Relaxed structures: amorphous SiO2/HfO2 with an oxide layer of 75% Ti and 25% Zr

Each slab has the added oxide between SiO2 below and HfO2 above. Learned potentials melted, quenched and relaxed it. DFT then relaxed only its middle, for up to 12 steps.

A slab (Hf24O112Si24Ti6Zr2), relaxed in r2SCAN:
168
Lattice="10.5 0 0 0 10.5 0 0 0 29" pbc="T T F"
O 7.79 6.24 5.306
O 10.41 6.859 5.296
O 4.939 6.402 5.358
O 6.233 4.165 5.531
O 9.533 4.225 5.636
O 2.525 7.428 5.681
O 0.733 9.463 5.667
O 2.498 0.951 5.846
O 7.831 2.153 5.928
Si 6.339 5.727 5.861
Si 9.263 5.832 5.888
O 10.414 1.648 5.952
Si 0.988 7.881 6.016
O 5.089 1.95 6.09
Si 1.001 0.464 6.294
Si 6.422 2.822 6.399
Si 9.294 2.764 6.362
Si 3.802 6.824 6.473
Si 3.625 1.691 6.758
O 2.949 3.075 7.244
O 4.55 7.909 7.438
O 3.467 5.588 7.506
O 6.349 5.993 7.468
O 9.305 6.053 7.513
O 0.857 7.606 7.619
O 0.977 0.293 7.9
O 1.061 4.887 7.855
O 7.126 8.416 7.943
O 3.947 0.714 7.991
O 9.174 3.035 7.985
O 6.599 3.22 7.985
Si 2.572 4.368 8.118
Si 0.24 6.236 8.249
Si 5.906 7.375 8.173
O 9.079 9.995 8.631
O 6.504 0.295 8.736
Si 7.905 3.385 8.963
Si 7.565 9.588 8.962
Si 4.935 0.527 9.228
Si 0.018 10.495 9.154
O 2.863 3.874 9.624
O 5.92 7.071 9.735
O 0.266 6.298 9.881
O 0.885 9.424 10
O 4.485 9.669 9.984
O 10.149 1.259 10.105
O 4.572 1.822 10.173
O 7.927 3.88 10.386
Si 3.244 2.645 10.649
O 7.491 9.335 10.578
O 1.975 1.695 10.927
O 4.847 5.356 11.258
Si 5.711 6.698 11.266
Si 0.456 1.478 11.508
Si 0.738 6.325 11.451
Si 1.218 9.292 11.58
Si 4.321 9.374 11.574
O 2.273 5.797 11.66
O 4.822 7.88 11.93
O 0.671 7.851 12.001
O 2.773 9.439 11.97
O 3.463 3.379 12.068
Si 3.573 4.98 12.17
O 7.027 6.558 12.229
Ti 7.128 10.171 12.199
O 0.457 0.025 12.304
O 5.295 10.407 12.35
O 8.004 1.098 12.538
O 10.311 2.485 12.546
O 10.316 5.516 12.502
O 7.45 8.884 13.532
O 4.033 5.268 13.699
Si 7.252 7.252 13.674
Ti 9.232 1.801 13.975
Ti 0.233 5.464 14.285
O 1.399 4.178 14.456
O 5.911 7.042 14.618
O 8.588 7.014 14.562
O 1.356 6.807 14.723
O 8.171 3.101 14.812
O 8.799 0.256 14.863
O 0.137 1.937 15.155
Ti 4.77 5.16 15.294
Hf 8.669 8.983 15.48
O 0.17 8.926 15.658
Hf 1.727 2.727 15.832
O 3.047 1.284 15.885
O 9.666 4.986 15.915
O 3.204 9.032 15.886
Si 8.21 4.177 15.977
Ti 1.612 8.025 16.031
O 3.624 3.992 16.094
O 6.728 4.898 16.059
Zr 5.081 8.242 16.081
O 6.738 9.453 16.196
O 3.876 6.437 16.256
Hf 3.15 0.251 17.493
O 1.38 6.608 17.499
O 5.228 1.448 17.62
O 8.371 3.845 17.635
O 1.407 3.939 17.616
O 5.777 7.145 17.637
O 1.173 1.308 17.695
O 8.897 9.163 17.676
Hf 3.136 5.175 17.822
O 8.627 1.107 17.895
O 8.537 6.456 17.874
O 1.513 9.318 17.854
O 4.807 9.463 17.875
Zr 6.722 0.135 17.962
Hf 10.243 5.394 18.049
O 5.015 4.417 18.177
Ti 10.238 0.117 18.319
Hf 6.783 5.446 18.275
O 3.388 6.798 19.104
O 3.236 1.559 19.192
Hf 1.48 2.629 19.329
Hf 5.019 2.674 19.252
Hf 8.574 7.934 19.32
Hf 1.653 7.972 19.334
Hf 8.489 2.582 19.355
Hf 5.044 8.044 19.365
O 10.372 6.82 19.527
O 6.746 1.56 19.592
O 10.22 4.064 19.645
O 6.839 9.349 19.625
O 10.259 1.462 19.714
O 3.045 4.07 19.694
O 6.92 4.053 19.798
O 6.808 6.797 19.803
O 10.265 9.371 19.787
O 3.264 9.212 19.878
O 1.526 2.919 21.437
O 5.024 2.917 21.437
O 8.525 2.918 21.439
O 1.523 8.168 21.439
O 5.025 8.168 21.441
O 8.525 8.168 21.441
O 1.526 0.193 21.633
O 5.027 0.193 21.633
O 8.524 0.192 21.638
O 1.528 5.444 21.631
O 5.024 5.443 21.634
O 8.526 5.441 21.637
Hf 3.276 4.329 21.922
Hf 6.774 4.33 21.922
Hf 10.277 4.329 21.922
Hf 3.275 9.58 21.922
Hf 6.775 9.579 21.927
Hf 10.275 9.579 21.925
Hf 1.527 1.665 23.02
Hf 5.026 1.664 23.021
Hf 8.525 1.664 23.022
Hf 1.527 6.913 23.021
Hf 5.025 6.914 23.023
Hf 8.526 6.914 23.023
O 3.277 0.517 23.447
O 10.276 0.516 23.448
O 3.275 2.957 23.394
O 6.771 2.956 23.393
O 10.276 2.955 23.392
O 3.276 5.766 23.45
O 6.774 5.767 23.447
O 10.279 5.764 23.447
O 3.271 8.207 23.392
O 6.775 8.206 23.398
O 10.275 8.204 23.395
O 6.774 0.517 23.452

A slab (Hf24O112Si24Ti6Zr2), relaxed in r2SCAN:
168
Lattice="10.5 0 0 0 10.5 0 0 0 29" pbc="T T F"
O 7.074 5.351 5.322
O 8.519 3.264 5.393
O 4.987 6.878 5.482
O 9.658 9.838 5.514
O 0.181 1.954 5.662
O 0.359 4.674 5.674
O 10.15 7.222 5.685
O 5.812 2.971 5.761
O 3.707 4.437 5.797
O 2.232 6.563 5.752
O 7.643 7.976 5.763
Si 7.146 3.866 5.991
Si 6.57 6.749 5.973
Si 9.993 3.36 6.085
Si 3.713 6.039 6.145
Si 9.18 8.419 6.19
Si 0.029 0.477 6.313
Si 0.732 6.16 6.254
O 3.584 1.677 6.405
Si 4.358 3.107 6.494
O 1.559 10.446 6.522
Si 2.772 0.63 7.364
O 7.267 3.893 7.615
O 6.54 6.491 7.561
O 9.819 3.483 7.696
O 3.912 6.239 7.749
O 9.779 0.637 7.758
O 9.44 8.628 7.809
O 0.684 6.24 7.884
O 3.672 9.899 7.965
O 4.418 3.445 8.065
O 2.139 1.494 8.592
Si 8.556 4.02 8.57
Si 5.299 6.483 8.573
Si 9.726 9.904 8.834
O 8.817 5.601 8.893
Si 10.387 5.895 9.235
O 5.237 7.975 9.194
Si 4.233 9.231 9.335
Si 4.539 3.898 9.61
O 5.488 5.242 9.609
O 0.697 10.05 9.577
Si 1.472 0.943 9.958
O 8.633 3.221 9.976
O 0.408 4.571 10.045
O 8.713 10.006 10.123
O 5.009 10.43 10.079
O 0.039 7.136 10.228
O 2.979 8.712 10.203
O 5.004 2.528 10.329
O 0.384 1.952 10.549
O 3.263 4.35 10.51
Si 10.098 3.33 10.717
Si 4.365 1.158 10.915
O 2.743 0.946 10.976
O 2.752 6.603 11.708
Si 2.641 8.205 11.691
Si 8.54 9.696 11.737
Si 10.389 7.479 11.795
Si 3.266 5.096 11.966
O 8.921 8.133 11.979
O 1.098 8.539 12.084
O 7.013 9.968 12.221
O 9.887 3.591 12.297
O 4.887 1.077 12.423
O 7.41 1.987 12.517
O 4.729 5.194 12.633
O 3.664 8.914 12.734
O 10.482 6.258 12.828
Si 6.386 0.799 12.935
O 9.511 10.396 12.875
O 2.218 4.343 12.963
O 7.625 5.006 12.95
Ti 8.155 3.403 13.362
Hf 0.504 4.693 13.783
Zr 5.976 5.383 14.15
Ti 4.29 8.579 14.4
O 6.121 0.679 14.524
O 5.948 7.64 14.547
Ti 9.861 9.599 14.525
O 9.63 3.323 14.695
O 6.686 3.438 14.652
O 0.581 8.307 14.848
O 3.166 7.252 14.86
O 8.303 8.787 15.078
O 4.579 4.905 15.445
O 0.005 0.446 15.586
O 0.867 5.561 15.631
Si 7.182 7.769 15.68
O 4.045 9.74 15.683
Ti 6.05 2.066 15.799
O 7.492 6.168 15.811
Ti 1.697 7.268 15.866
O 7.943 1.474 16.017
Ti 9.551 2.033 16.082
O 4.375 2.134 16.463
O 6.691 8.462 17.084
O 1.856 8.584 17.241
O 6.307 3.466 17.301
O 9.614 3.538 17.349
Zr 4.205 4.461 17.254
Hf 4.131 0.054 17.495
O 2.297 3.611 17.462
O 2.502 6.174 17.532
O 6.082 0.743 17.618
O 9.489 8.978 17.637
O 2.313 0.841 17.703
O 9.489 6.117 17.75
O 9.547 0.991 17.85
Hf 7.657 5.074 17.805
Hf 0.753 4.951 17.853
O 5.789 5.907 17.854
Hf 0.669 10.147 18.036
Hf 7.821 10.151 17.999
O 4.265 8.81 18.602
Hf 6.002 2.349 19.104
Hf 2.473 2.378 19.119
O 4.302 3.5 19.141
Hf 5.865 7.516 19.071
Hf 2.509 7.577 19.074
Hf 9.489 2.485 19.235
Hf 9.476 7.596 19.152
O 7.761 3.603 19.305
O 0.704 3.596 19.404
O 7.63 8.826 19.428
O 4.226 1.028 19.502
O 0.79 6.287 19.515
O 7.701 6.312 19.512
O 0.768 8.823 19.516
O 7.72 1.042 19.589
O 0.742 1.052 19.642
O 4.16 6.496 19.694
O 2.467 2.216 21.253
O 5.972 2.213 21.253
O 9.47 2.216 21.256
O 2.467 7.467 21.255
O 5.972 7.463 21.25
O 9.473 7.464 21.25
O 2.471 4.938 21.45
O 5.97 4.936 21.443
O 5.971 10.185 21.446
O 9.47 10.187 21.447
O 9.471 4.936 21.452
O 2.47 10.189 21.452
Hf 0.719 0.803 21.739
Hf 4.221 0.801 21.736
Hf 7.721 0.803 21.737
Hf 0.721 6.053 21.739
Hf 4.221 6.051 21.735
Hf 7.721 6.051 21.733
Hf 2.47 3.465 22.839
Hf 5.97 3.465 22.836
Hf 9.47 3.465 22.843
Hf 2.469 8.715 22.84
Hf 5.971 8.713 22.836
Hf 9.47 8.714 22.837
O 0.72 2.17 23.214
O 4.22 2.168 23.208
O 7.721 2.17 23.213
O 0.718 7.42 23.213
O 4.222 7.418 23.209
O 7.721 7.419 23.206
O 0.721 4.613 23.266
O 4.221 4.611 23.262
O 7.717 4.613 23.263
O 0.717 9.863 23.264
O 4.221 9.86 23.263
O 7.719 9.861 23.264

A slab (Hf24O112Si24Ti6Zr2), relaxed in r2SCAN:
168
Lattice="10.5 0 0 0 10.5 0 0 0 29" pbc="T T F"
O 1.726 0.815 5.31
O 8.563 4.352 5.364
O 8.873 7.211 5.443
O 9.904 9.843 5.431
O 4.494 1.259 5.509
O 7.326 1.817 5.634
O 9.898 2.016 5.668
O 2.766 3.223 5.691
O 5.592 3.574 5.915
Si 0.227 0.651 5.972
Si 2.967 1.622 6.002
Si 8.563 2.838 6.049
Si 8.208 5.837 6.019
O 6.58 5.995 5.972
Si 5.797 2.002 6.177
O 1.761 5.754 6.196
Si 9.53 8.482 6.259
Si 2.728 4.519 6.645
Si 5.654 4.928 6.78
O 0.451 7.987 6.813
O 4.114 5.325 6.906
Si 1.43 6.865 7.347
O 8.553 8.902 7.472
O 0.432 0.506 7.588
O 2.876 1.287 7.596
O 8.64 5.703 7.59
O 5.712 1.647 7.748
O 8.455 3.114 7.663
O 2.737 7.598 7.977
O 2.188 3.916 8.06
O 6.353 4.644 8.227
Si 7.969 4.474 8.437
Si 1.719 0.686 8.571
O 0.811 6.047 8.599
O 6.681 10.021 8.89
Si 8.082 9.222 8.969
O 2.531 9.906 9.013
Si 5.939 0.929 9.169
Si 1.538 4.807 9.307
Si 2.763 8.401 9.37
O 8.361 7.845 9.81
O 1.379 1.472 9.909
O 8.934 10.303 9.856
O 4.598 0.778 10.045
O 8.222 4.46 10.014
O 7.007 1.69 10.121
O 0.521 3.89 10.091
O 4.05 8.043 10.301
O 1.448 8.098 10.26
O 9.4 2.194 10.583
O 2.229 5.591 10.578
Si 8.353 1.036 10.73
Si 0.44 2.45 10.765
Si 1.454 6.867 11.288
Si 8.82 7.436 11.337
Si 7.799 4.699 11.547
O 10.343 6.8 11.618
Si 4.332 0.619 11.654
O 7.755 6.287 11.759
Si 3.893 8.293 11.93
O 6.359 4.064 11.997
O 3.363 9.84 12.003
O 3.589 1.974 12.148
O 8.267 0.737 12.338
O 0.771 2.308 12.331
O 8.455 8.658 12.304
O 5.718 0.303 12.397
O 2.627 7.285 12.43
O 8.882 4.171 12.669
O 5.284 8.099 12.716
Zr 6.854 9.37 13.235
Ti 2.311 2.628 13.253
O 2.346 4.389 13.321
Si 5.762 4.164 13.508
O 4.75 5.377 13.792
Ti 8.886 1.085 14.037
O 5.382 2.761 14.173
Si 8.581 4.236 14.27
O 0.066 0.581 14.393
O 7.025 4.808 14.42
Ti 2.808 5.875 14.369
O 1.106 6.645 14.583
O 8.589 2.715 14.806
O 7.198 7.994 14.832
O 7.755 10.444 14.84
O 2.686 1.867 14.9
O 3.958 7.381 15.043
O 9.378 5.227 15.225
Zr 5.823 6.646 15.246
Ti 4.437 1.692 15.341
O 4.709 10.415 15.328
O 1.973 9.21 15.621
Ti 10.288 6.789 15.74
O 9.771 8.583 15.694
Ti 0.45 10.069 15.846
O 2.913 5.095 15.93
Hf 3.792 8.905 16.396
Hf 7.89 8.99 16.731
O 5.791 8.193 16.93
O 9.251 0.215 17.008
O 4.317 2.404 17.028
O 6.056 5.752 17.006
O 8.562 6.897 17.239
O 0.718 6.629 17.334
O 1.155 0.341 17.431
O 6.764 0.073 17.536
O 6.741 3.287 17.515
O 9.248 3.423 17.471
Hf 8.012 1.718 17.825
O 1.691 3.461 17.758
Hf 7.91 5.001 17.769
Hf 2.45 5.467 17.849
O 3.517 7.305 17.886
Hf 2.63 1.63 18.031
O 3.726 10.231 17.956
Hf 5.323 6.868 18.685
O 9.016 8.854 18.706
Hf 5.264 3.36 18.934
O 4.093 5 18.872
Hf 5.376 0.019 19.041
Hf 0.049 3.488 19.026
Hf 10.12 7.129 19.033
Hf 10.388 10.391 19
O 9.261 5.242 19.239
O 9.286 1.648 19.31
O 4.039 1.792 19.445
O 6.588 5.205 19.41
O 1.263 1.675 19.543
O 6.593 1.697 19.475
O 1.239 5.282 19.498
O 6.079 8.647 19.478
O 0.976 8.674 19.474
O 0.035 3.45 21.126
O 5.284 3.45 21.132
O 0.033 6.951 21.128
O 5.282 6.952 21.133
O 0.032 10.449 21.127
O 5.281 10.451 21.133
O 2.563 3.451 21.326
O 7.812 3.451 21.33
O 2.561 6.95 21.327
O 7.81 6.954 21.331
O 2.56 10.451 21.327
O 7.809 10.452 21.33
Hf 1.449 1.701 21.61
Hf 6.698 1.702 21.618
Hf 1.45 5.199 21.611
Hf 6.7 5.202 21.616
Hf 1.448 8.7 21.611
Hf 6.696 8.702 21.62
Hf 4.035 3.449 22.717
Hf 9.287 3.45 22.714
Hf 4.033 6.949 22.717
Hf 9.286 6.951 22.714
Hf 4.032 10.45 22.717
Hf 9.285 10.45 22.714
O 0.08 1.702 23.082
O 2.888 1.701 23.14
O 5.329 1.7 23.09
O 8.14 1.702 23.143
O 0.081 5.199 23.082
O 2.889 5.2 23.141
O 5.33 5.2 23.087
O 8.142 5.203 23.142
O 0.081 8.701 23.085
O 2.888 8.7 23.139
O 5.328 8.7 23.092
O 8.141 8.703 23.143

A slab (Hf24O112Si24Ti6Zr2), relaxed in r2SCAN:
168
Lattice="10.5 0 0 0 10.5 0 0 0 29" pbc="T T F"
O 9.453 1.031 5.274
O 2.692 1.472 5.287
O 0.976 9.902 5.266
O 3.265 4.152 5.509
O 4.354 6.725 5.532
O 9.105 8.671 5.473
O 3.424 9.337 5.459
O 8.498 3.562 5.656
Si 9.963 10.041 5.786
O 0.69 3.065 5.905
O 5.934 4.643 5.944
Si 2.359 10.477 5.881
Si 2.338 2.895 6.037
O 8.193 6.123 6
Si 9.647 2.476 6.069
Si 4.397 5.188 6.147
Si 4.208 8.184 6.279
Si 7.524 4.675 6.384
Si 8.807 7.499 6.606
O 5.645 8.907 6.558
O 9.979 10.101 7.408
O 2.252 0.192 7.513
O 10.143 7.243 7.469
O 9.347 2.107 7.632
O 2.799 2.696 7.593
O 3.351 7.867 7.632
O 3.961 5.355 7.716
O 7.769 8.031 7.713
Si 6.704 9.219 7.743
O 7.481 0.161 7.76
O 7.533 4.379 7.971
Si 9.003 0.622 8.189
Si 2.952 1.328 8.458
Si 3.072 6.487 8.468
O 1.5 6.109 8.601
O 4.458 0.77 8.722
Si 0.07 6.767 8.914
O 5.873 9.102 9.104
Si 8.147 4.832 9.405
O 9.595 5.567 9.387
O 9.252 0.126 9.723
Si 4.958 10.203 9.846
O 2.305 1.607 9.919
O 0.048 8.081 9.873
O 3.605 6.732 9.999
O 7.126 5.9 10.069
O 8.349 3.47 10.274
Si 9.496 9.181 10.494
O 8.086 8.402 10.607
O 3.865 9.298 10.638
O 5.826 0.633 10.809
Si 7.208 7.144 11.117
O 0.222 2.507 11.174
Si 4.106 7.752 11.162
Si 1.746 1.98 11.405
O 5.712 7.608 11.456
Si 9.275 3.067 11.561
O 10.061 9.616 11.922
O 2.588 3.161 12.148
O 1.743 0.586 12.262
Ti 6.684 1.189 12.274
O 8.431 1.962 12.394
O 7.939 6.597 12.448
O 9.44 4.396 12.459
O 3.483 7.523 12.637
Si 0.705 10.058 12.984
O 7.324 10.3 13.104
Si 8.626 5.463 13.339
O 5.668 1.976 13.494
O 4.618 4.404 13.481
Si 3.072 3.827 13.597
O 1.246 8.673 13.624
O 2.131 5.109 14.048
O 4.285 10.066 14.043
O 10.437 0.424 14.125
Ti 8.637 0.65 14.208
O 7.443 4.7 14.216
O 9.769 6.177 14.264
Hf 4.472 8.126 14.325
O 5.649 6.543 14.396
Si 5.766 4.96 14.503
O 3.115 2.563 14.623
Zr 1.36 6.93 14.557
Ti 4.466 1.259 14.686
O 8.212 2.063 15.197
O 8.13 9.913 15.445
O 3.043 7.613 15.657
O 5.714 4.16 15.931
O 7.793 7.224 16.12
O 5.24 1.022 16.237
Ti 9.279 6.294 16.194
O 0.294 7.346 16.271
O 5.452 8.371 16.281
O 9.48 4.448 16.398
Zr 7.683 3.44 16.486
Ti 7.395 8.938 16.67
Ti 4.077 7.93 17.354
O 3.714 9.746 17.805
O 7.053 5.144 17.897
O 4.152 6.051 17.866
O 8.915 9.149 17.896
O 6.543 2.537 18.033
O 9.095 2.523 18.015
O 3.999 2.64 18.1
O 9.308 6.187 18.148
O 6.516 9.8 18.116
O 1.128 2.553 18.178
O 0.999 9.65 18.204
Hf 5.103 0.851 18.268
Hf 5.178 4.329 18.288
O 1.266 5.986 18.262
Hf 10.445 0.888 18.513
Hf 10.431 4.29 18.474
Hf 0.011 7.813 18.543
O 3.637 7.891 19.345
Hf 2.624 2.624 19.636
Hf 7.788 6.021 19.636
Hf 2.694 6.084 19.636
Hf 2.562 9.625 19.592
Hf 7.776 2.502 19.687
Hf 7.751 9.403 19.697
O 8.961 0.699 19.799
O 3.685 0.81 19.816
O 3.757 4.383 19.84
O 9.008 4.273 19.881
O 6.56 7.697 20.039
O 9.091 7.802 19.998
O 1.163 0.867 20.106
O 6.412 0.878 20.085
O 1.22 4.248 20.116
O 6.403 4.27 20.107
O 1.28 7.842 20.131
O 2.368 2.55 21.77
O 7.619 2.549 21.771
O 2.368 6.043 21.767
O 7.617 6.045 21.772
O 2.366 9.548 21.765
O 7.616 9.547 21.77
O 5.09 2.544 21.959
O 10.34 2.552 21.966
O 5.09 6.041 21.964
O 10.338 6.047 21.963
O 5.088 9.543 21.962
O 10.338 9.548 21.965
Hf 0.953 7.797 22.249
Hf 0.954 0.799 22.252
Hf 6.205 0.795 22.252
Hf 0.958 4.3 22.254
Hf 6.208 4.293 22.252
Hf 6.204 7.793 22.253
Hf 3.622 2.543 23.353
Hf 8.871 2.549 23.357
Hf 3.619 6.041 23.353
Hf 8.87 6.046 23.356
Hf 3.617 9.542 23.35
Hf 8.867 9.546 23.355
O 2.324 0.794 23.724
O 7.574 0.797 23.727
O 2.327 4.298 23.729
O 7.576 4.297 23.729
O 2.323 7.798 23.721
O 7.572 7.8 23.728
O 4.766 0.793 23.774
O 10.015 0.799 23.777
O 4.769 4.29 23.778
O 10.019 4.3 23.782
O 4.764 7.791 23.777
O 10.015 7.796 23.778

A slab (Hf24O112Si24Ti6Zr2), relaxed in r2SCAN:
168
Lattice="10.5 0 0 0 10.5 0 0 0 29" pbc="T T F"
O 9.097 1.572 5.182
O 8.231 4.339 5.271
O 7.171 6.848 5.272
O 8.261 9.441 5.328
O 0.413 10.182 5.571
Si 9.341 0.075 5.833
O 5.529 4.785 5.943
O 3.192 10.084 5.923
Si 8.939 3.014 5.974
Si 7.1 5.345 5.953
Si 7.196 8.347 5.96
O 5.653 8.899 5.978
O 5.599 0.946 6.157
O 2.897 3.779 6.395
O 10.487 3.394 6.485
Si 4.717 10.113 6.543
Si 1.708 10.411 6.555
O 1.726 1.472 6.994
O 7.702 2.66 6.998
Si 4.393 4.19 7.001
Si 1.526 3.075 7.059
Si 6.295 1.896 7.295
O 9.164 0.213 7.451
O 7.541 5.536 7.512
O 7.702 8.119 7.489
O 5.116 2.912 7.697
O 1.435 9.415 7.811
O 4.138 5.215 8.234
O 4.487 10.1 8.152
O 6.744 0.899 8.486
Si 7.386 6.855 8.456
O 1.603 3.578 8.592
Si 8.28 0.438 8.771
O 5.848 6.997 8.955
Si 1.533 9.329 9.445
O 9.123 1.609 9.544
Si 4.976 5.765 9.502
O 8.273 9.741 9.824
Si 4.541 9.882 9.763
O 8.02 7.237 9.908
O 6.068 4.663 9.996
O 0.839 7.96 9.958
O 3.055 9.281 10.025
O 0.756 0.1 10.079
Si 1.88 3.425 10.165
O 5.795 9.011 10.267
O 3.336 2.81 10.525
Si 7.345 8.633 10.536
Si 10.283 1.278 10.618
O 4.705 0.703 10.674
O 4.052 6.248 10.721
O 1.899 4.877 10.794
O 0.717 2.569 10.863
O 10.126 5.995 11.22
Si 0.567 7.305 11.415
Si 4.389 2.045 11.467
Si 6.547 4.275 11.496
O 8.167 4.199 11.63
Si 2.902 5.705 11.741
O 5.76 2.856 11.776
O 9.562 0.951 12.028
O 7.507 8.625 12.136
O 1.952 6.941 12.21
Si 9.26 5.199 12.329
O 10.316 8.363 12.392
O 6.129 5.445 12.518
O 3.744 1.696 12.976
O 3.486 4.834 12.964
O 10.213 4.343 13.315
O 8.637 6.358 13.286
Ti 8.767 8.174 13.32
O 1.209 0.529 13.366
Si 10.077 0.729 13.537
Si 2.483 1.294 13.974
Hf 5.057 5.397 14.129
O 9.147 10.056 14.188
O 6.083 0.116 14.365
O 4.045 7.068 14.372
O 5.795 3.413 14.545
O 9.871 1.894 14.616
O 2.014 2.653 14.759
Ti 5.344 1.609 14.914
O 3.242 0.35 15.053
Hf 0.033 3.688 15.082
O 8.118 8.161 15.136
O 1.492 8.596 15.317
O 1.525 5.093 15.56
O 6.651 5.603 15.581
Zr 2.547 6.895 15.584
Hf 7.602 10.175 15.683
O 6.956 1.738 15.997
Ti 7.08 3.682 16.048
O 8.814 3.991 16.07
O 4.065 5.264 16.329
O 4.331 2.22 16.427
Hf 2.837 3.663 16.421
Ti 7.171 7.198 16.396
Ti 2.408 9.725 16.366
O 6.229 8.822 16.519
O 3.457 8.247 16.844
O 1.264 3.202 17.505
O 8.609 10.129 17.47
O 8.514 7.188 17.64
O 1.056 10.098 17.651
O 6.387 3.712 17.801
O 0.902 7.245 17.787
O 3.567 0.064 17.869
O 5.992 6.843 17.989
Zr 9.999 8.679 18.135
O 6.001 0.131 18.243
Ti 4.884 5.259 18.339
Hf 4.879 8.863 18.27
Hf 4.701 1.753 18.428
O 3.675 3.709 18.446
O 3.594 6.278 18.877
O 8.505 1.81 19.378
Hf 7.597 0.071 19.452
Hf 1.786 3.278 19.466
Hf 7.472 6.943 19.523
Hf 1.891 7.048 19.5
Hf 2.072 10.47 19.473
Hf 7.514 3.501 19.587
O 8.469 5.228 19.622
O 3.222 8.752 19.579
O 3.215 1.67 19.744
O 8.599 8.727 19.683
O 1.099 5.174 19.941
O 5.881 5.154 19.942
O 6.031 8.627 19.938
O 0.673 8.786 19.931
O 0.742 1.647 19.968
O 5.996 1.944 19.988
O 1.917 3.474 21.615
O 7.167 3.468 21.62
O 1.916 6.972 21.619
O 7.166 6.972 21.619
O 1.915 10.47 21.614
O 7.167 10.478 21.62
O 4.639 3.471 21.813
O 9.889 3.474 21.811
O 4.64 6.972 21.814
O 9.888 6.973 21.813
O 4.639 10.474 21.809
O 9.888 10.472 21.809
Hf 0.503 1.723 22.095
Hf 5.756 1.723 22.106
Hf 0.504 5.224 22.101
Hf 5.753 5.221 22.103
Hf 0.504 8.723 22.099
Hf 5.754 8.724 22.101
Hf 3.167 3.47 23.201
Hf 8.419 3.471 23.204
Hf 3.168 6.971 23.203
Hf 8.418 6.972 23.203
Hf 3.167 10.471 23.199
Hf 8.419 10.472 23.204
O 1.873 1.723 23.569
O 4.314 1.72 23.628
O 7.124 1.725 23.583
O 9.567 1.721 23.624
O 1.873 5.223 23.576
O 4.315 5.221 23.627
O 7.124 5.224 23.576
O 9.565 5.222 23.627
O 1.873 8.726 23.574
O 4.314 8.722 23.625
O 7.124 8.726 23.574
O 9.565 8.723 23.627
